Relaxed crystal structures

BeTeO4 (I-4), no spin, relaxed in r2SCAN:
{"group": "I-4", "cell": {"a": 4.911, "c": 7.376}, "sites": [["Te", "2a", 0, 0, 0], ["Be", "2c", 0, 0.5, 0.25], ["O", "8g", 0.1574, 0.2679, 0.1335]]}
